Relaxed point defects in AsY2Te2Rb (P63/mmc)

Each is one defect in a periodic cell, named by the atoms that it adds and removes. Nearby atoms may have rearranged, and its site needn't be the most stable one. Unless it was free, the lattice is the bulk crystal's, which may come from another functional.

One Te vacancy (As14Rb14Te27Y28, charge +2), relaxed in r2SCAN+rVV10:
83
Lattice="8.6141 7.46 0 10.7676 -3.73 0 -4.307 0 -23.8941" pbc="T T T"
As 10.764 3.728 -23.874
As -4.276 0.014 -23.835
As -0.028 0.02 -23.841
As 8.611 -0.038 -23.839
Y 6.286 -1.148 -22.419
Y 0.166 2.585 -22.417
Y 6.464 6.023 -22.416
Y 2.113 -1.242 -22.257
Y 8.631 2.451 -22.256
Y 12.936 2.518 -22.257
Y 4.307 2.484 -22.245
Te 4.366 -2.473 -20.49
Te 6.47 1.158 -20.488
Te 10.749 1.171 -20.486
Te 2.073 1.265 -20.486
Te 4.368 5.025 -20.491
Te 8.566 5.012 -20.488
Rb 10.765 3.723 -17.871
Rb 0.019 -0.021 -17.805
Rb 4.275 0.014 -17.844
Rb 8.613 0.022 -17.805
Rb 2.181 3.74 -17.845
Rb 6.454 3.693 -17.844
Rb 15.045 3.716 -17.806
Te 8.613 -2.493 -15.364
Te 2.15 1.246 -15.334
Te 6.452 1.234 -15.334
Te 10.775 1.243 -15.343
Te 4.312 4.967 -15.332
Te 8.613 4.957 -15.341
Te 12.909 4.972 -15.343
Y 2.149 -1.244 -13.554
Y 6.456 -1.246 -13.557
Y 10.768 -1.24 -13.557
Y 8.616 2.48 -13.554
Y 12.923 2.489 -13.554
Y 6.465 6.212 -13.557
Y 4.307 2.486 -13.547
As -0.003 0.002 -11.951
As 15.079 3.73 -11.951
As 4.307 -0.003 -11.946
As 8.613 -0.005 -11.95
As 12.919 0.001 -11.946
As 6.463 3.73 -11.946
As 10.768 3.728 -11.945
Y 8.613 -2.487 -10.329
Y 2.153 1.244 -10.328
Y 6.46 1.242 -10.326
Y 10.768 1.242 -10.326
Y 4.309 4.974 -10.327
Y 8.616 4.972 -10.327
Y 12.921 4.971 -10.327
Te 2.158 -1.238 -8.554
Te 6.462 -1.24 -8.551
Te 10.768 -1.243 -8.555
Te 4.307 2.492 -8.554
Te 8.617 2.49 -8.551
Te 12.924 2.487 -8.551
Te 6.465 6.22 -8.553
Rb 0.011 -0.005 -6.039
Rb 4.309 0.014 -6.038
Rb 8.621 -0.001 -6.04
Rb 12.912 -0.002 -6.04
Rb 6.459 3.732 -6.041
Rb 10.774 3.738 -6.041
Rb 15.078 3.732 -6.04
Te 10.765 -1.26 -3.396
Te 6.456 -1.234 -3.395
Te 4.291 2.503 -3.399
Te 8.619 2.488 -3.401
Te 12.921 2.482 -3.394
Te 17.233 2.492 -3.391
Te 10.788 6.226 -3.396
Y 8.593 -2.494 -1.655
Y 10.764 1.223 -1.681
Y 6.444 1.258 -1.682
Y 15.075 1.262 -1.654
Y 8.632 4.981 -1.683
Y 12.939 4.96 -1.657
Y 2.151 1.243 -1.617
As 8.57 0.029 -0.019
As 10.765 3.681 -0.017
As 6.504 3.75 -0.018

One Te vacancy (As14Rb14Te27Y28, charge +1, atomic moments summing to 0.5 μB), relaxed in r2SCAN+rVV10:
83
Lattice="8.6141 7.46 0 10.7676 -3.73 0 -4.307 0 -23.8941" pbc="T T T"
As 10.765 3.729 -23.875
As -4.287 0.008 -23.85
As -0.025 0.013 -23.842
As 8.611 -0.034 -23.841
Y 6.292 -1.154 -22.426
Y 0.154 2.576 -22.433
Y 6.459 6.03 -22.426
Y 2.115 -1.244 -22.28
Y 4.301 2.481 -22.267
Y 8.624 2.451 -22.277
Y 12.93 2.512 -22.279
Te 4.371 -2.474 -20.489
Te 6.468 1.159 -20.489
Te 10.748 1.168 -20.487
Te 2.074 1.265 -20.484
Te 4.368 5.03 -20.491
Te 8.569 5.015 -20.493
Rb 4.271 0.014 -17.886
Rb 2.185 3.74 -17.886
Rb 6.455 3.691 -17.885
Rb 10.765 3.722 -17.913
Rb 0.018 -0.02 -17.843
Rb 8.612 0.02 -17.843
Rb 15.045 3.717 -17.841
Te 8.613 -2.492 -15.367
Te 2.15 1.245 -15.337
Te 6.45 1.234 -15.338
Te 10.774 1.242 -15.346
Te 4.311 4.966 -15.334
Te 8.612 4.956 -15.345
Te 12.908 4.971 -15.344
Y 2.148 -1.244 -13.558
Y 6.455 -1.246 -13.562
Y 10.768 -1.24 -13.56
Y 4.306 2.485 -13.551
Y 8.615 2.48 -13.558
Y 12.922 2.488 -13.557
Y 6.465 6.212 -13.56
As -0.003 0.002 -11.95
As 15.079 3.73 -11.952
As 4.307 -0.003 -11.946
As 8.613 -0.005 -11.95
As 12.919 0 -11.946
As 6.463 3.73 -11.946
As 10.767 3.728 -11.944
Y 8.613 -2.488 -10.324
Y 2.152 1.243 -10.321
Y 6.46 1.242 -10.319
Y 10.767 1.243 -10.32
Y 4.308 4.974 -10.321
Y 8.615 4.972 -10.32
Y 12.921 4.971 -10.321
Te 10.767 -1.243 -8.551
Te 4.307 2.493 -8.55
Te 2.159 -1.239 -8.549
Te 6.463 -1.241 -8.548
Te 8.616 2.49 -8.547
Te 12.925 2.489 -8.547
Te 6.463 6.22 -8.548
Rb 0.011 -0.005 -5.997
Rb 4.31 0.016 -5.998
Rb 8.619 -0.001 -5.997
Rb 12.912 -0.002 -5.997
Rb 6.455 3.73 -5.997
Rb 10.774 3.738 -5.998
Rb 15.078 3.733 -6
Te 10.765 -1.261 -3.401
Te 6.454 -1.238 -3.399
Te 4.285 2.498 -3.398
Te 8.613 2.49 -3.401
Te 12.922 2.48 -3.393
Te 17.23 2.493 -3.399
Te 10.788 6.228 -3.398
Y 10.772 1.23 -1.663
Y 6.457 1.257 -1.664
Y 8.64 4.994 -1.661
Y 8.61 -2.489 -1.633
Y 2.154 1.247 -1.596
Y 15.089 1.269 -1.641
Y 12.949 4.967 -1.643
As 8.569 0.026 -0.025
As 6.5 3.749 -0.021
As 10.762 3.68 -0.023

One As vacancy (As13Rb14Te28Y28, charge +3), loosely relaxed in r2SCAN+rVV10:
83
Lattice="8.6141 7.46 0 10.7676 -3.73 0 -4.307 0 -23.8941" pbc="T T T"
As 8.617 -0.008 -23.887
Y 4.27 2.529 -22.253
Y 8.613 2.487 -22.271
Y 2.205 -1.228 -22.249
Y -0.014 2.437 -22.248
Y 12.693 2.362 -22.152
Y 6.464 -0.987 -22.144
Y 6.693 6.086 -22.144
Te 4.381 -2.532 -20.59
Te -2.23 1.191 -20.588
Te 4.303 5.07 -20.598
Te 2.153 1.244 -20.478
Te 10.683 1.179 -20.421
Te 6.445 1.352 -20.426
Te 8.718 4.921 -20.418
Rb -0.021 0.025 -17.869
Rb 4.29 -0.033 -17.867
Rb 2.185 3.732 -17.871
Rb 15.076 3.731 -17.857
Rb 8.572 -0.048 -17.834
Rb 10.828 3.708 -17.831
Rb 6.441 3.789 -17.833
Te 2.152 1.239 -15.353
Te 6.449 1.244 -15.354
Te 10.765 1.225 -15.354
Te 8.621 4.974 -15.353
Te 8.61 -2.499 -15.337
Te 4.299 4.978 -15.338
Te 12.93 4.97 -15.337
Y 2.156 -1.24 -13.565
Y 6.463 -1.238 -13.559
Y 10.771 -1.247 -13.564
Y 4.304 2.487 -13.565
Y 8.614 2.486 -13.572
Y 12.915 2.485 -13.562
Y 6.464 6.213 -13.56
As 10.766 3.729 -11.95
As 0.002 -0.001 -11.947
As 4.309 0.002 -11.947
As 8.616 0.003 -11.948
As 2.153 3.731 -11.948
As 6.46 3.728 -11.949
As 15.074 3.731 -11.949
Y 8.612 -2.481 -10.336
Y 2.16 1.246 -10.335
Y 6.462 1.246 -10.325
Y 10.771 1.245 -10.332
Y 4.304 4.978 -10.333
Y 8.612 4.968 -10.337
Y 12.919 4.972 -10.333
Te 2.145 -1.239 -8.56
Te 10.777 -1.245 -8.559
Te 6.465 6.23 -8.56
Te 6.453 -1.242 -8.545
Te 4.31 2.506 -8.542
Te 8.625 2.487 -8.542
Te 12.923 2.494 -8.545
Rb 8.635 -0.056 -6.064
Rb 4.246 0.024 -6.066
Rb 6.504 3.78 -6.061
Rb -0.001 0.002 -6.04
Rb 12.89 0.001 -6.026
Rb 15.096 3.708 -6.026
Rb 10.785 3.765 -6.028
Te 6.358 -1.185 -3.479
Te 8.632 2.385 -3.47
Te 4.392 2.555 -3.475
Te 12.922 2.492 -3.421
Te 10.773 -1.334 -3.299
Te 17.303 2.543 -3.309
Te 10.696 6.266 -3.307
Y 8.382 -2.35 -1.754
Y 8.613 4.724 -1.753
Y 2.382 1.373 -1.745
Y 6.462 1.248 -1.626
Y 10.806 1.207 -1.645
Y 15.088 1.299 -1.649
Y 12.871 4.964 -1.649
As 4.301 -0.002 -0.005
As 8.615 0.001 -0.003
As 6.459 3.743 -0.01
As 10.768 3.734 0
As 15.082 3.738 0.002

One As vacancy (As13Rb14Te28Y28, charge +1), relaxed in r2SCAN+rVV10:
83
Lattice="8.6141 7.46 0 10.7676 -3.73 0 -4.307 0 -23.8941" pbc="T T T"
As 8.616 -0.009 -23.889
Y 2.172 -1.238 -22.272
Y 0.003 2.473 -22.27
Y 4.295 2.513 -22.275
Y 8.615 2.486 -22.282
Y 6.449 -1.145 -22.24
Y 12.836 2.436 -22.249
Y 6.552 6.159 -22.234
Te 4.332 -2.509 -20.553
Te -2.191 1.226 -20.567
Te 2.161 1.24 -20.497
Te 10.747 1.227 -20.487
Te 6.457 1.273 -20.492
Te 4.302 5.017 -20.548
Te 8.646 4.951 -20.481
Rb -0.017 0.014 -17.889
Rb 4.296 -0.021 -17.886
Rb 8.599 -0.02 -17.885
Rb 2.173 3.731 -17.886
Rb 10.79 3.719 -17.877
Rb 15.071 3.733 -17.873
Rb 6.445 3.751 -17.881
Te 2.15 1.24 -15.352
Te 6.455 1.242 -15.354
Te 10.765 1.232 -15.353
Te 8.616 4.971 -15.353
Te 8.611 -2.493 -15.342
Te 4.303 4.974 -15.34
Te 12.922 4.969 -15.341
Y 2.154 -1.24 -13.568
Y 6.462 -1.238 -13.565
Y 10.769 -1.245 -13.567
Y 4.305 2.486 -13.569
Y 8.614 2.487 -13.574
Y 12.917 2.486 -13.565
Y 6.463 6.214 -13.565
As 0.001 0 -11.947
As 4.309 0.002 -11.947
As 8.615 0.004 -11.948
As 2.153 3.731 -11.948
As 6.46 3.728 -11.949
As 10.766 3.73 -11.949
As 15.074 3.732 -11.949
Y 8.611 -2.482 -10.332
Y 2.158 1.246 -10.331
Y 6.461 1.245 -10.323
Y 10.77 1.246 -10.327
Y 4.306 4.977 -10.329
Y 8.613 4.97 -10.331
Y 12.921 4.972 -10.328
Te 2.153 -1.237 -8.555
Te 10.771 -1.242 -8.556
Te 6.464 6.226 -8.556
Te 6.459 -1.239 -8.544
Te 4.309 2.499 -8.544
Te 8.62 2.489 -8.542
Te 12.925 2.493 -8.545
Rb 0.004 0 -6.022
Rb 4.285 0.014 -6.019
Rb 8.63 -0.018 -6.016
Rb 12.902 0.003 -6.011
Rb 15.093 3.72 -6.008
Rb 6.477 3.754 -6.012
Rb 10.779 3.754 -6.01
Te 10.773 -1.283 -3.35
Te 6.431 -1.217 -3.416
Te 4.33 2.507 -3.41
Te 8.619 2.462 -3.405
Te 12.914 2.495 -3.4
Te 17.267 2.509 -3.33
Te 10.743 6.243 -3.343
Y 8.523 -2.424 -1.663
Y 8.626 4.88 -1.657
Y 6.461 1.247 -1.615
Y 10.781 1.221 -1.623
Y 2.24 1.298 -1.649
Y 15.073 1.262 -1.627
Y 12.904 4.973 -1.625
As 4.298 0.011 0.002
As 8.602 0.003 -0.003
As 6.46 3.744 -0.008
As 10.781 3.731 0.001
As 15.085 3.724 -0.004

One As vacancy (As13Rb14Te28Y28, charge +2, atomic moments summing to 0.3 μB), relaxed in r2SCAN+rVV10:
83
Lattice="8.6141 7.46 0 10.7676 -3.73 0 -4.307 0 -23.8941" pbc="T T T"
As 8.616 -0.007 -23.886
Y 2.192 -1.233 -22.261
Y -0.006 2.452 -22.259
Y 4.281 2.523 -22.264
Y 8.612 2.489 -22.278
Y 6.459 -1.058 -22.188
Y 12.757 2.394 -22.194
Y 6.63 6.118 -22.186
Te 4.359 -2.521 -20.572
Te -2.21 1.21 -20.579
Te 4.305 5.042 -20.573
Te 2.157 1.243 -20.494
Te 10.709 1.202 -20.458
Te 6.452 1.316 -20.458
Te 8.683 4.938 -20.452
Rb -0.018 0.02 -17.855
Rb 4.294 -0.027 -17.854
Rb 2.179 3.733 -17.855
Rb 8.588 -0.032 -17.836
Rb 10.808 3.718 -17.833
Rb 15.072 3.732 -17.844
Rb 6.443 3.768 -17.834
Te 6.452 1.243 -15.351
Te 8.61 -2.496 -15.336
Te 2.152 1.241 -15.349
Te 10.767 1.231 -15.349
Te 4.301 4.976 -15.336
Te 8.62 4.974 -15.349
Te 12.926 4.971 -15.336
Y 2.155 -1.239 -13.564
Y 6.462 -1.238 -13.56
Y 10.77 -1.245 -13.563
Y 4.305 2.487 -13.564
Y 8.614 2.487 -13.57
Y 12.917 2.487 -13.56
Y 6.463 6.214 -13.56
As 10.766 3.73 -11.95
As 0.001 0 -11.948
As 4.309 0.002 -11.947
As 8.615 0.004 -11.948
As 2.154 3.731 -11.948
As 6.46 3.728 -11.949
As 15.074 3.732 -11.949
Y 8.612 -2.482 -10.337
Y 2.158 1.245 -10.336
Y 6.461 1.246 -10.327
Y 10.77 1.245 -10.333
Y 4.306 4.977 -10.334
Y 8.613 4.97 -10.337
Y 12.92 4.972 -10.333
Te 2.15 -1.239 -8.56
Te 10.774 -1.244 -8.56
Te 6.465 6.228 -8.561
Te 6.456 -1.241 -8.548
Te 4.309 2.501 -8.547
Te 8.623 2.488 -8.546
Te 12.923 2.491 -8.548
Rb 0.003 0.001 -6.053
Rb 4.268 0.015 -6.064
Rb 8.632 -0.035 -6.062
Rb 6.487 3.765 -6.061
Rb 12.896 0 -6.041
Rb 15.093 3.714 -6.042
Rb 10.78 3.76 -6.043
Te 6.392 -1.204 -3.445
Te 8.623 2.419 -3.438
Te 4.366 2.532 -3.438
Te 12.918 2.492 -3.403
Te 10.77 -1.307 -3.324
Te 17.285 2.525 -3.318
Te 10.717 6.256 -3.325
Y 8.445 -2.384 -1.71
Y 2.318 1.34 -1.702
Y 8.617 4.793 -1.709
Y 6.463 1.245 -1.619
Y 10.795 1.212 -1.633
Y 15.081 1.283 -1.638
Y 12.884 4.968 -1.636
As 4.299 0.004 -0.001
As 8.611 0 -0.002
As 6.46 3.742 -0.011
As 10.772 3.735 -0.001
As 15.084 3.73 -0.001

One Rb vacancy (As14Rb13Te28Y28, charge -1), relaxed in r2SCAN+rVV10:
83
Lattice="8.6141 7.46 0 10.7676 -3.73 0 -4.307 0 -23.8941" pbc="T T T"
Y 2.175 -1.251 -22.255
Y 6.459 -1.247 -22.269
Y -0.016 2.466 -22.254
Y 4.299 2.507 -22.253
Y 8.613 2.484 -22.271
Y 12.919 2.482 -22.271
Y 6.463 6.213 -22.272
Te 4.339 -2.517 -20.512
Te -2.194 1.211 -20.511
Te 2.149 1.235 -20.462
Te 10.747 1.224 -20.49
Te 6.454 1.252 -20.494
Te 4.306 5.014 -20.513
Te 8.628 4.959 -20.489
Rb 4.354 -0.108 -17.924
Rb 8.549 -0.099 -17.922
Rb -0.115 -0.001 -17.922
Rb 10.878 3.713 -17.922
Rb 2.21 3.818 -17.924
Rb 6.408 3.823 -17.924
Te 2.149 1.234 -15.387
Te 10.749 1.221 -15.355
Te 6.455 1.254 -15.353
Te 8.625 4.96 -15.354
Te 8.575 -2.519 -15.336
Te 12.961 4.943 -15.332
Te 4.307 5.011 -15.334
Y 2.178 -1.252 -13.591
Y 10.753 -1.266 -13.592
Y 6.463 -1.246 -13.576
Y 4.299 2.506 -13.592
Y 8.616 2.483 -13.574
Y 12.921 2.48 -13.576
Y 6.463 6.214 -13.575
As 0.011 -0.008 -11.936
As 4.308 0.007 -11.937
As 8.617 0.001 -11.934
As 2.146 3.72 -11.935
As 6.465 3.724 -11.935
As 10.765 3.724 -11.933
As 15.075 3.726 -11.923
Y 8.618 -2.49 -10.321
Y 2.155 1.241 -10.322
Y 6.462 1.245 -10.322
Y 10.768 1.239 -10.322
Y 4.308 4.969 -10.32
Y 8.62 4.97 -10.321
Y 12.922 4.971 -10.32
Te 2.16 -1.24 -8.531
Te 6.464 -1.239 -8.536
Te 10.773 -1.241 -8.531
Te 4.309 2.489 -8.531
Te 8.62 2.489 -8.531
Te 12.925 2.485 -8.532
Te 6.468 6.22 -8.534
Rb 0.006 0.001 -5.974
Rb 4.313 0.003 -5.975
Rb 8.618 0.003 -5.976
Rb 12.924 0.001 -5.973
Rb 6.463 3.731 -5.977
Rb 10.773 3.731 -5.976
Rb 15.08 3.733 -5.977
Te 6.463 -1.242 -3.423
Te 10.768 -1.242 -3.419
Te 4.31 2.489 -3.42
Te 8.616 2.493 -3.421
Te 12.924 2.491 -3.422
Te 17.23 2.488 -3.419
Te 10.774 6.221 -3.419
Y 8.613 -2.487 -1.631
Y 2.155 1.241 -1.631
Y 6.461 1.24 -1.631
Y 10.767 1.244 -1.633
Y 15.073 1.241 -1.631
Y 8.614 4.972 -1.632
Y 12.925 4.971 -1.63
As 4.316 -0.007 -0.016
As 8.612 0.009 -0.015
As 12.921 0.002 -0.017
As 6.452 3.721 -0.018
As 10.77 3.723 -0.018
As 15.069 3.727 -0.017
As 8.613 7.457 -0.028

One Y vacancy (As14Rb14Te28Y27, charge -3), relaxed in r2SCAN+rVV10:
83
Lattice="8.6141 7.46 0 10.7676 -3.73 0 -4.307 0 -23.8941" pbc="T T T"
Y 2.224 -1.245 -22.26
Y 4.343 2.426 -22.272
Y 8.572 2.428 -22.259
Y -0.074 2.487 -22.277
Y 12.954 2.546 -22.275
Y 6.423 6.285 -22.263
Te 4.295 -2.492 -20.479
Te -2.142 1.222 -20.474
Te 6.45 1.25 -20.487
Te 10.779 1.23 -20.498
Te 2.152 1.261 -20.495
Te 4.286 4.968 -20.496
Te 8.61 4.968 -20.533
Rb 0.023 -0.032 -18.006
Rb 4.333 -0.015 -18.041
Rb 8.577 -0.028 -18.039
Rb 2.147 3.728 -17.994
Rb 10.737 3.713 -18.003
Rb 6.459 3.765 -18.009
Rb 15.071 3.764 -18.042
Te 8.612 -2.494 -15.356
Te 2.156 1.233 -15.35
Te 6.459 1.239 -15.351
Te 10.757 1.232 -15.357
Te 4.302 4.977 -15.351
Te 12.912 4.969 -15.356
Te 8.609 4.965 -15.339
Y 2.153 -1.248 -13.581
Y 6.456 -1.247 -13.589
Y 10.762 -1.249 -13.586
Y 4.306 2.487 -13.586
Y 8.609 2.48 -13.581
Y 12.912 2.485 -13.587
Y 6.455 6.218 -13.581
As 0.003 0.001 -11.946
As 4.308 0.002 -11.947
As 8.613 -0.002 -11.945
As 2.153 3.73 -11.947
As 6.46 3.731 -11.945
As 10.767 3.729 -11.945
As 15.072 3.729 -11.946
Y 8.619 -2.486 -10.321
Y 2.161 1.247 -10.319
Y 6.463 1.247 -10.316
Y 10.77 1.247 -10.321
Y 4.31 4.977 -10.316
Y 8.618 4.977 -10.318
Y 12.924 4.977 -10.322
Te 2.16 -1.237 -8.544
Te 6.464 -1.243 -8.547
Te 10.773 -1.236 -8.548
Te 4.309 2.495 -8.537
Te 8.617 2.494 -8.542
Te 12.92 2.497 -8.541
Te 6.466 6.223 -8.539
Rb 0.022 0.016 -5.911
Rb 4.325 -0.001 -5.91
Rb 8.616 -0.015 -5.909
Rb 12.904 0.021 -5.909
Rb 6.462 3.736 -5.89
Rb 15.058 3.728 -5.91
Rb 10.768 3.752 -5.909
Te 6.471 -1.262 -3.409
Te 10.769 -1.238 -3.384
Te 4.271 2.486 -3.436
Te 8.637 2.47 -3.429
Te 12.895 2.5 -3.41
Te 17.243 2.531 -3.431
Te 10.784 6.247 -3.411
Y 15.087 1.249 -1.618
Y 6.449 1.256 -1.614
Y 8.612 4.964 -1.609
Y 12.92 4.976 -1.598
Y 8.654 -2.459 -1.513
Y 10.771 1.202 -1.517
Y 2.115 1.271 -1.517
As 13.007 0.048 -0.052
As 8.521 0.054 -0.054
As 8.61 7.362 -0.054
As 4.297 -0.008 -0.003
As 6.452 3.737 0.002
As 10.783 3.723 -0.002
As 15.072 3.744 -0.001

One Y vacancy (As14Rb14Te28Y27, charge -1), relaxed in r2SCAN+rVV10:
83
Lattice="8.6141 7.46 0 10.7676 -3.73 0 -4.307 0 -23.8941" pbc="T T T"
Y 2.197 -1.231 -22.284
Y 4.327 2.432 -22.262
Y 8.58 2.434 -22.273
Y -0.056 2.51 -22.294
Y 12.95 2.508 -22.284
Y 6.421 6.262 -22.271
Te 4.296 -2.485 -20.509
Te -2.166 1.244 -20.505
Te 2.11 1.24 -20.483
Te 6.443 1.197 -20.521
Te 10.769 1.251 -20.481
Te 8.644 4.948 -20.512
Te 4.293 4.96 -20.489
Rb 4.313 -0.015 -17.966
Rb 8.576 -0.019 -17.97
Rb 6.457 3.723 -17.952
Rb 15.063 3.749 -17.967
Rb -0.006 -0.031 -17.934
Rb 2.144 3.723 -17.934
Rb 10.759 3.715 -17.931
Te 8.607 -2.491 -15.354
Te 2.155 1.227 -15.36
Te 6.455 1.235 -15.355
Te 10.753 1.227 -15.352
Te 4.305 4.974 -15.361
Te 12.919 4.972 -15.351
Te 8.604 4.961 -15.342
Y 10.769 -1.251 -13.58
Y 2.153 -1.246 -13.577
Y 6.46 -1.243 -13.578
Y 4.306 2.488 -13.583
Y 8.61 2.48 -13.575
Y 12.918 2.484 -13.583
Y 6.457 6.218 -13.577
As 0 -0.001 -11.945
As 4.307 0.002 -11.947
As 8.615 -0.002 -11.944
As 2.153 3.73 -11.947
As 6.458 3.73 -11.945
As 10.767 3.728 -11.946
As 15.072 3.728 -11.946
Y 8.614 -2.488 -10.323
Y 2.158 1.246 -10.323
Y 6.458 1.246 -10.317
Y 10.766 1.246 -10.322
Y 4.307 4.976 -10.32
Y 8.614 4.974 -10.32
Y 12.921 4.975 -10.324
Te 2.159 -1.236 -8.547
Te 6.465 -1.242 -8.545
Te 10.772 -1.237 -8.549
Te 4.306 2.499 -8.535
Te 8.616 2.494 -8.539
Te 12.92 2.496 -8.544
Te 6.465 6.225 -8.539
Rb 0.022 0.022 -5.955
Rb 4.328 0.002 -5.959
Rb 8.623 -0.008 -5.957
Rb 12.908 0.02 -5.956
Rb 15.066 3.731 -5.956
Rb 10.768 3.758 -5.957
Rb 6.467 3.743 -5.94
Te 6.481 -1.254 -3.408
Te 10.771 -1.233 -3.378
Te 4.279 2.488 -3.427
Te 8.646 2.474 -3.419
Te 12.893 2.504 -3.406
Te 17.246 2.539 -3.423
Te 10.79 6.26 -3.406
Y 6.455 1.258 -1.644
Y 15.088 1.257 -1.636
Y 8.627 4.972 -1.64
Y 12.925 4.982 -1.618
Y 8.661 -2.457 -1.525
Y 10.779 1.2 -1.529
Y 2.114 1.283 -1.536
As 13.016 0.053 -0.051
As 4.302 0.005 -0.001
As 8.523 0.051 -0.036
As 6.457 3.741 -0.007
As 10.779 3.721 0.001
As 15.073 3.741 -0.002
As 8.615 7.365 -0.027

One Y vacancy (As14Rb14Te28Y27, charge -2, atomic moments summing to 0.6 μB), relaxed in r2SCAN+rVV10:
83
Lattice="8.6141 7.46 0 10.7676 -3.73 0 -4.307 0 -23.8941" pbc="T T T"
Y 2.208 -1.232 -22.287
Y 4.332 2.429 -22.269
Y 8.575 2.428 -22.271
Y -0.062 2.504 -22.292
Y 12.954 2.517 -22.291
Y 6.425 6.265 -22.274
Te 4.308 -2.485 -20.505
Te -2.16 1.234 -20.498
Te 2.125 1.247 -20.494
Te 6.446 1.235 -20.502
Te 10.774 1.246 -20.491
Te 4.292 4.966 -20.499
Te 8.639 4.957 -20.524
Rb 0.008 -0.032 -17.989
Rb 4.319 -0.007 -18.017
Rb 8.579 -0.017 -18.021
Rb 2.147 3.723 -17.982
Rb 6.458 3.746 -18.002
Rb 10.75 3.716 -17.981
Rb 15.068 3.746 -18.013
Te 8.613 -2.493 -15.347
Te 2.155 1.237 -15.349
Te 6.455 1.242 -15.347
Te 10.757 1.232 -15.349
Te 4.301 4.974 -15.35
Te 8.608 4.966 -15.334
Te 12.916 4.968 -15.346
Y 2.155 -1.243 -13.577
Y 6.461 -1.243 -13.582
Y 10.768 -1.247 -13.579
Y 4.307 2.489 -13.58
Y 8.61 2.482 -13.575
Y 12.917 2.486 -13.581
Y 6.457 6.219 -13.576
As 0.001 0 -11.946
As 4.308 0.002 -11.947
As 8.613 -0.002 -11.946
As 12.92 0.002 -11.948
As 6.459 3.731 -11.945
As 10.766 3.73 -11.947
As 15.072 3.73 -11.947
Y 8.615 -2.488 -10.324
Y 2.157 1.247 -10.324
Y 6.459 1.246 -10.32
Y 10.765 1.245 -10.324
Y 4.306 4.976 -10.321
Y 8.613 4.974 -10.32
Y 12.921 4.975 -10.325
Te 2.159 -1.234 -8.553
Te 6.465 -1.24 -8.553
Te 10.772 -1.237 -8.552
Te 4.308 2.496 -8.543
Te 8.616 2.491 -8.544
Te 12.919 2.494 -8.55
Te 6.464 6.223 -8.545
Rb 0.021 0.019 -5.912
Rb 4.328 0 -5.915
Rb 8.62 -0.012 -5.913
Rb 12.905 0.019 -5.912
Rb 6.466 3.739 -5.896
Rb 15.063 3.727 -5.911
Rb 10.767 3.755 -5.911
Te 6.473 -1.258 -3.403
Te 10.769 -1.234 -3.379
Te 4.275 2.486 -3.427
Te 8.641 2.468 -3.418
Te 12.896 2.499 -3.4
Te 17.244 2.532 -3.424
Te 10.787 6.248 -3.402
Y 6.449 1.256 -1.628
Y 15.091 1.251 -1.623
Y 8.615 4.965 -1.626
Y 12.922 4.978 -1.603
Y 8.659 -2.458 -1.522
Y 10.776 1.195 -1.521
Y 2.11 1.278 -1.528
As 13.012 0.049 -0.051
As 4.293 0.003 -0.002
As 8.52 0.054 -0.047
As 6.458 3.734 -0.006
As 10.778 3.718 0
As 15.076 3.743 0.001
As 8.614 7.359 -0.039

One interstitial As atom (As15Rb14Te28Y28, charge +1), relaxed in r2SCAN+rVV10:
85
Lattice="8.6141 7.46 0 10.7676 -3.73 0 -4.307 0 -23.8941" pbc="T T T"
Y -0.023 2.48 -22.513
Y 2.136 -1.319 -22.325
Y 6.419 -1.192 -22.342
Y 4.317 2.508 -22.321
Y 8.563 2.496 -22.332
Y 12.964 2.502 -22.316
Y 6.468 6.167 -22.316
Te 4.35 -2.497 -20.507
Te -2.316 1.169 -20.453
Te 6.456 1.24 -20.511
Te 4.299 4.953 -20.495
Te 8.606 4.982 -20.498
Te 2.309 1.086 -20.427
Te 10.732 1.461 -20.439
As 0.018 2.48 -19.835
Rb 6.462 3.72 -17.884
Rb -0.012 -0.128 -17.757
Rb 4.381 -0.042 -17.819
Rb 8.514 0.069 -17.769
Rb 15.033 3.682 -17.825
Rb 2.263 3.777 -17.763
Rb 10.778 3.813 -17.828
Te 8.607 -2.493 -15.31
Te 2.165 1.228 -15.31
Te 10.771 1.25 -15.317
Te 6.444 1.259 -15.272
Te 8.606 4.935 -15.28
Te 4.343 4.972 -15.277
Te 12.931 4.965 -15.292
Y 2.155 -1.25 -13.518
Y 6.465 -1.243 -13.514
Y 10.773 -1.242 -13.534
Y 4.301 2.489 -13.504
Y 8.623 2.475 -13.505
Y 12.928 2.481 -13.519
Y 6.474 6.22 -13.504
As 0.007 0.005 -11.91
As 4.307 -0.004 -11.909
As 8.621 -0.005 -11.91
As 12.92 -0.001 -11.91
As 6.465 3.727 -11.899
As 10.777 3.726 -11.905
As 15.078 3.73 -11.906
Y 8.617 -2.484 -10.291
Y 2.157 1.243 -10.29
Y 6.46 1.239 -10.289
Y 10.772 1.24 -10.289
Y 4.31 4.972 -10.29
Y 8.621 4.972 -10.29
Y 12.926 4.973 -10.288
Te 2.159 -1.238 -8.521
Te 6.468 -1.242 -8.518
Te 10.772 -1.241 -8.519
Te 4.31 2.489 -8.518
Te 8.618 2.49 -8.521
Te 12.926 2.488 -8.519
Te 6.467 6.222 -8.525
Rb 0.002 -0.001 -6.004
Rb 4.317 -0.001 -6.001
Rb 8.615 0.006 -6
Rb 12.92 -0.003 -5.999
Rb 6.458 3.739 -6.004
Rb 10.769 3.73 -6.005
Rb 15.078 3.734 -6.002
Te 10.771 6.214 -3.453
Te 6.467 -1.246 -3.438
Te 10.757 -1.248 -3.441
Te 4.306 2.485 -3.433
Te 8.6 2.5 -3.443
Te 12.912 2.488 -3.445
Te 17.23 2.493 -3.437
Y 8.616 -2.491 -1.674
Y 2.139 1.229 -1.691
Y 6.465 1.232 -1.685
Y 10.747 1.245 -1.699
Y 15.069 1.254 -1.692
Y 8.615 4.987 -1.684
Y 12.923 4.967 -1.695
As 4.302 -0.039 -0.054
As 12.886 0.016 -0.068
As 0.012 0.005 -0.022
As 8.593 0.005 -0.027
As 6.476 3.74 -0.036
As 10.75 3.73 -0.044
As 15.073 3.705 -0.026
